Relaxed structures: Fm-3m PrH2(111) on P4mm PbTiO3(100)

6 cells of PrH2(111) on 5 of PbTiO3(100), with [10-1] along [010]; the film is strained by +1.5% and −0.6% in the plane and +0.0% along its normal. The learned potential PET-MAD placed the film on the substrate, for up to three pairs of terminations. DFT then relaxed up to 6 Å on each side of the interface, with the rest of the substrate held and the rest of the film rigid, and the same atoms of each slab alone.

The interface (48 H, 75 O, 25 Pb, 24 Pr and 25 Ti atoms), relaxed in r2SCAN+rVV10:
197
Lattice="3.8953 0 0 0 20.6647 0 0 0 44.8" pbc="T T F"
O 1.945 2.581 7.15
O 1.945 6.714 7.15
O 1.945 10.847 7.15
O 1.945 14.98 7.15
O 1.945 19.113 7.15
Pb 0.01 3.959 7.161
Pb 0.01 8.092 7.161
Pb 0.01 12.225 7.161
Pb 0.01 16.358 7.161
Pb 0.01 20.491 7.161
O 1.941 0.439 9.011
Ti 1.952 2.214 8.998
O 3.893 2.579 9.03
O 1.941 4.572 9.011
Ti 1.952 6.347 8.998
O 3.893 6.712 9.03
O 1.941 8.704 9.011
Ti 1.952 10.479 8.998
O 3.893 10.844 9.03
O 1.941 12.838 9.011
Ti 1.952 14.613 8.998
O 3.893 14.977 9.03
O 1.941 16.97 9.011
Ti 1.952 18.745 8.998
O 3.893 19.11 9.03
O 1.944 2.558 11.002
Pb 0.008 4.118 11.026
O 1.944 6.691 11.002
Pb 0.008 8.251 11.026
O 1.944 10.824 11.002
Pb 0.008 12.384 11.026
O 1.944 14.957 11.002
Pb 0.008 16.517 11.026
O 1.944 19.09 11.002
Pb 0.008 20.65 11.026
O 1.948 0.443 12.936
Ti 1.948 2.231 12.936
O 0 2.542 12.936
O 1.948 4.576 12.936
Ti 1.948 6.364 12.936
O 0 6.676 12.936
O 1.948 8.709 12.936
Ti 1.948 10.496 12.936
O 0 10.808 12.936
O 1.948 12.842 12.936
Ti 1.948 14.629 12.936
O 0 14.941 12.936
O 1.948 16.975 12.936
Ti 1.948 18.762 12.936
O 0 19.074 12.936
Pb 0 0.016 14.883
O 1.948 2.542 14.883
Pb 0 4.149 14.883
O 1.948 6.676 14.883
Pb 0 8.282 14.883
O 1.948 10.808 14.883
Pb 0 12.415 14.883
O 1.948 14.941 14.883
Pb 0 16.548 14.883
O 1.948 19.074 14.883
O 1.948 0.443 16.831
Ti 1.948 2.231 16.831
O 0 2.542 16.831
O 1.948 4.576 16.831
Ti 1.948 6.364 16.831
O 0 6.676 16.831
O 1.948 8.709 16.831
Ti 1.948 10.496 16.831
O 0 10.808 16.831
O 1.948 12.842 16.831
Ti 1.948 14.629 16.831
O 0 14.941 16.831
O 1.948 16.975 16.831
Ti 1.948 18.762 16.831
O 0 19.074 16.831
Pb 0 0.016 18.779
O 1.948 2.542 18.779
Pb 0 4.149 18.779
O 1.948 6.676 18.779
Pb 0 8.282 18.779
O 1.948 10.808 18.779
Pb 0 12.415 18.779
O 1.948 14.941 18.779
Pb 0 16.548 18.779
O 1.948 19.074 18.779
Ti 1.985 6.532 20.712
Ti 1.951 10.609 20.681
Ti 1.918 14.681 20.711
Ti 1.893 18.746 20.739
Ti 1.999 2.27 20.766
O 0.065 2.644 20.817
O 0.04 6.706 20.817
O 1.975 8.671 20.781
O 0.003 10.724 20.816
O 1.935 12.717 20.807
O 3.868 14.797 20.808
O 1.907 16.909 20.811
O 3.848 19.078 20.786
O 1.974 0.479 20.866
O 2.023 4.662 20.872
Pb 0.119 4.465 22.399
Pb 0.028 8.538 22.424
Pb 3.873 12.625 22.418
O 1.905 14.734 22.712
Pb 3.776 16.464 22.694
O 1.809 19.029 22.724
Pb 3.715 20.547 22.716
O 2.148 2.64 22.85
O 1.998 6.815 22.817
O 1.951 10.629 22.773
Ti 2.341 2.969 24.627
Ti 1.946 10.664 24.569
Ti 1.871 14.498 24.631
Ti 1.637 18.39 24.58
O 3.599 18.749 24.642
Ti 2.046 6.758 24.664
O 1.731 16.566 24.696
O 1.913 12.538 24.77
O 2.31 4.899 24.947
O 0.116 6.897 25.038
O 3.82 14.523 25.005
O 3.889 10.679 25.055
O 0.473 3.171 25.155
O 2.043 8.757 25.195
O 2.636 1.425 25.616
H 1.446 19.786 25.975
Pr 0.129 8.778 26.583
Pr 3.763 12.661 26.553
H 1.821 13.887 26.611
H 1.979 6.66 26.704
Pr 3.873 5.132 26.816
H 3.478 16.983 26.813
Pr 0.827 1.636 27.021
H 1.767 10.873 27.147
Pr 3.361 19.148 27.056
Pr 1.511 16.007 27.207
H 1.863 3.924 27.554
H 3.554 14.656 27.877
H 2.942 0.559 28.02
H 3.876 7.054 27.991
H 1.444 18.195 27.957
H 3.763 3.192 28.518
H 3.629 9.759 28.752
H 3.593 12.185 29.066
H 3.55 5.243 29.33
H 1.621 8.534 29.327
H 1.432 1.686 29.42
H 1.555 15.563 29.531
H 3.41 19.012 29.507
Pr 1.647 10.814 29.877
Pr 1.601 3.958 30.087
Pr 3.558 7.49 30.177
Pr 3.509 14.343 30.184
Pr 3.38 0.585 30.275
Pr 1.467 17.857 30.271
H 1.607 6.273 30.942
H 1.574 13.101 30.926
H 3.528 2.903 31.023
H 3.57 9.821 31.006
H 3.443 16.632 31.016
H 1.452 20.118 31.024
H 3.507 0.572 32.532
H 1.56 4.016 32.532
H 3.507 7.46 32.532
H 1.56 10.904 32.532
H 3.507 14.349 32.532
H 1.56 17.793 32.532
Pr 3.506 2.849 33.384
Pr 1.558 6.293 33.384
Pr 3.506 9.737 33.384
Pr 1.558 13.181 33.384
Pr 3.506 16.625 33.384
Pr 1.558 20.069 33.384
H 1.559 1.684 34.254
H 3.507 5.128 34.254
H 1.559 8.572 34.254
H 3.507 12.017 34.254
H 1.559 15.461 34.254
H 3.507 18.905 34.254
H 3.505 2.848 35.835
H 1.558 6.292 35.835
H 3.505 9.736 35.835
H 1.558 13.181 35.835
H 3.505 16.625 35.835
H 1.558 20.069 35.835
Pr 1.56 1.684 36.598
Pr 3.507 5.128 36.598
Pr 1.56 8.572 36.598
Pr 3.507 12.017 36.598
Pr 1.56 15.461 36.598
Pr 3.507 18.905 36.598
H 3.506 0.52 37.523
H 1.558 3.964 37.523
H 3.506 7.408 37.523
H 1.558 10.852 37.523
H 3.506 14.296 37.523
H 1.558 17.741 37.523

The strained slab of Fm-3m PrH2(111) alone (48 H and 24 Pr atoms), relaxed in r2SCAN+rVV10:
72
Lattice="3.8953 0 0 0 20.6647 0 0 0 25.6" pbc="T T F"
H 3.564 2.92 7.177
H 1.616 6.364 7.176
H 3.564 9.808 7.177
H 1.616 13.252 7.177
H 3.564 16.696 7.177
H 1.616 20.14 7.177
Pr 1.616 1.76 8.114
Pr 3.564 5.204 8.114
Pr 1.616 8.648 8.114
Pr 3.564 12.092 8.114
Pr 1.616 15.536 8.114
Pr 3.564 18.98 8.114
H 3.564 0.592 8.8
H 1.616 4.036 8.8
H 3.564 7.481 8.8
H 1.616 10.925 8.8
H 3.564 14.369 8.8
H 1.616 17.813 8.8
H 1.617 1.741 10.413
H 3.564 5.186 10.413
H 1.617 8.63 10.413
H 3.564 12.074 10.413
H 1.616 15.518 10.413
H 3.564 18.962 10.413
Pr 3.564 0.572 11.222
Pr 1.617 4.016 11.222
Pr 3.564 7.46 11.222
Pr 1.617 10.904 11.222
Pr 3.564 14.349 11.223
Pr 1.617 17.793 11.223
H 3.564 2.858 12.05
H 1.617 6.302 12.05
H 3.564 9.746 12.05
H 1.616 13.19 12.05
H 3.564 16.635 12.05
H 1.616 20.079 12.05
H 3.564 0.571 13.594
H 1.617 4.015 13.594
H 3.564 7.459 13.594
H 1.617 10.903 13.594
H 3.564 14.347 13.594
H 1.617 17.792 13.594
Pr 3.563 2.848 14.445
Pr 1.616 6.292 14.445
Pr 3.563 9.736 14.445
Pr 1.616 13.18 14.445
Pr 3.563 16.624 14.445
Pr 1.616 20.068 14.445
H 1.616 1.683 15.315
H 3.564 5.127 15.315
H 1.616 8.572 15.315
H 3.564 12.016 15.315
H 1.616 15.46 15.315
H 3.564 18.904 15.315
H 3.563 2.847 16.896
H 1.615 6.291 16.896
H 3.563 9.735 16.896
H 1.615 13.18 16.896
H 3.563 16.624 16.896
H 1.615 20.068 16.896
Pr 1.617 1.683 17.659
Pr 3.565 5.127 17.659
Pr 1.617 8.572 17.659
Pr 3.565 12.016 17.659
Pr 1.617 15.46 17.659
Pr 3.565 18.904 17.659
H 3.563 0.519 18.584
H 1.616 3.963 18.584
H 3.563 7.407 18.584
H 1.616 10.851 18.584
H 3.563 14.296 18.584
H 1.616 17.74 18.584

The interface (48 H, 75 O, 25 Pb, 24 Pr and 25 Ti atoms), relaxed in r2SCAN+rVV10:
197
Lattice="3.8953 0 0 0 20.6647 0 0 0 44.8" pbc="T T F"
O 0.003 2.51 6.9
O 0.003 6.643 6.9
O 0.003 10.776 6.9
O 0.003 14.909 6.9
O 0.003 19.042 6.9
O 1.948 0.468 7.01
O 1.948 4.601 7.01
O 1.948 8.734 7.01
O 1.948 12.867 7.01
O 1.948 16.999 7.01
Ti 1.946 2.236 7.089
Ti 1.946 6.369 7.089
Ti 1.946 10.502 7.089
Ti 1.946 14.635 7.089
Ti 1.946 18.768 7.089
Pb 0 0.076 8.753
Pb 0 4.209 8.753
Pb 0 8.342 8.753
Pb 0 12.475 8.753
Pb 0 16.608 8.753
O 1.948 2.512 8.898
O 1.948 6.645 8.898
O 1.948 10.778 8.898
O 1.948 14.911 8.898
O 1.948 19.044 8.898
O 1.946 0.462 10.864
Ti 1.941 2.227 10.884
O 0.001 2.549 10.861
O 1.946 4.594 10.864
Ti 1.941 6.36 10.884
O 0.001 6.682 10.861
O 1.946 8.727 10.864
Ti 1.941 10.492 10.884
O 0.001 10.815 10.861
O 1.946 12.86 10.864
Ti 1.941 14.626 10.884
O 0.001 14.948 10.861
O 1.946 16.993 10.864
Ti 1.941 18.758 10.884
O 0.001 19.081 10.861
Pb 0 0.016 12.797
O 1.948 2.542 12.797
Pb 0 4.149 12.797
O 1.948 6.676 12.797
Pb 0 8.282 12.797
O 1.948 10.808 12.797
Pb 0 12.415 12.797
O 1.948 14.941 12.797
Pb 0 16.548 12.797
O 1.948 19.074 12.797
O 1.948 0.443 14.745
Ti 1.948 2.231 14.745
O 0 2.542 14.745
O 1.948 4.576 14.745
Ti 1.948 6.364 14.745
O 0 6.676 14.745
O 1.948 8.709 14.745
Ti 1.948 10.496 14.745
O 0 10.808 14.745
O 1.948 12.842 14.745
Ti 1.948 14.629 14.745
O 0 14.941 14.745
O 1.948 16.975 14.745
Ti 1.948 18.762 14.745
O 0 19.074 14.745
Pb 0 0.016 16.692
O 1.948 2.542 16.692
Pb 0 4.149 16.692
O 1.948 6.676 16.692
Pb 0 8.282 16.692
O 1.948 10.808 16.692
Pb 0 12.415 16.692
O 1.948 14.941 16.692
Pb 0 16.548 16.692
O 1.948 19.074 16.692
O 1.948 0.443 18.64
Ti 1.948 2.231 18.64
O 0 2.542 18.64
O 1.948 4.576 18.64
Ti 1.948 6.364 18.64
O 0 6.676 18.64
O 1.948 8.709 18.64
Ti 1.948 10.496 18.64
O 0 10.808 18.64
O 1.948 12.842 18.64
Ti 1.948 14.629 18.64
O 0 14.941 18.64
O 1.948 16.975 18.64
Ti 1.948 18.762 18.64
O 0 19.074 18.64
Pb 0.009 0.008 20.516
Pb 3.891 4.13 20.525
Pb 3.893 8.252 20.543
O 1.92 2.555 20.582
O 1.968 6.674 20.576
O 1.976 10.83 20.58
Pb 0.043 12.406 20.564
O 1.89 14.961 20.596
Pb 3.846 16.529 20.554
O 1.988 19.11 20.581
O 1.989 0.463 22.537
O 3.856 2.548 22.543
O 1.897 4.526 22.541
Ti 1.925 6.321 22.549
O 0.02 6.657 22.522
O 0.066 10.813 22.504
O 3.785 15.006 22.545
O 0.063 19.129 22.527
Ti 1.952 2.258 22.556
O 2.043 8.65 22.576
Ti 2.034 10.444 22.555
O 1.857 12.896 22.64
Ti 1.845 14.691 22.622
O 1.949 17.048 22.557
Ti 1.956 18.843 22.577
Pb 0.022 0.106 24.29
Pb 3.591 16.612 24.339
Pb 0.099 4.114 24.355
Pb 3.719 8.114 24.389
O 2.068 10.795 24.402
Pb 0.299 12.252 24.383
O 1.793 2.515 24.505
O 2.022 6.574 24.453
O 1.72 15.13 24.485
O 2.156 19.179 24.492
H 3.012 0.71 26.589
H 3.108 14.368 26.64
H 0.936 17.798 26.579
H 0.963 4.306 26.659
H 2.981 7.788 26.743
H 0.895 11.123 26.755
Pr 1.121 1.97 27.116
Pr 2.832 19.036 27.107
Pr 1.154 15.527 27.186
Pr 2.887 5.489 27.265
Pr 1.01 8.875 27.437
Pr 2.894 12.193 27.451
H 3.009 3.15 27.925
H 3.034 16.774 27.937
H 0.959 20.294 27.87
H 0.962 6.587 28.047
H 2.952 9.963 28.139
H 0.97 13.357 28.101
H 1.026 1.935 29.52
H 2.943 19.138 29.519
H 2.946 5.383 29.601
H 1.038 15.693 29.58
H 1.01 8.822 29.725
H 2.943 12.266 29.737
Pr 1.003 20.318 30.343
Pr 2.968 3.095 30.375
Pr 1.001 6.537 30.448
Pr 2.978 16.875 30.373
Pr 2.96 9.99 30.5
Pr 0.998 13.451 30.468
H 2.954 0.809 31.205
H 1.016 4.239 31.229
H 1.024 18.043 31.213
H 2.952 7.685 31.263
H 1.008 11.157 31.276
H 2.951 14.616 31.252
H 2.958 3.101 32.782
H 1.011 6.545 32.782
H 2.958 9.99 32.782
H 1.011 13.434 32.782
H 2.958 16.878 32.782
H 1.011 20.322 32.782
Pr 2.957 0.825 33.634
Pr 1.01 4.269 33.634
Pr 2.957 7.713 33.634
Pr 1.01 11.157 33.634
Pr 2.957 14.601 33.634
Pr 1.01 18.045 33.634
H 1.01 1.989 34.504
H 2.958 5.433 34.504
H 1.01 8.877 34.504
H 2.958 12.321 34.504
H 1.01 15.765 34.504
H 2.958 19.21 34.504
H 2.957 0.825 36.085
H 1.009 4.269 36.085
H 2.957 7.713 36.085
H 1.009 11.158 36.085
H 2.957 14.602 36.085
H 1.009 18.046 36.085
Pr 1.011 1.989 36.848
Pr 2.958 5.433 36.848
Pr 1.011 8.877 36.848
Pr 2.958 12.321 36.848
Pr 1.011 15.765 36.848
Pr 2.958 19.21 36.848
H 2.957 3.153 37.773
H 1.01 6.597 37.773
H 2.957 10.041 37.773
H 1.01 13.486 37.773
H 2.957 16.93 37.773
H 1.01 20.374 37.773
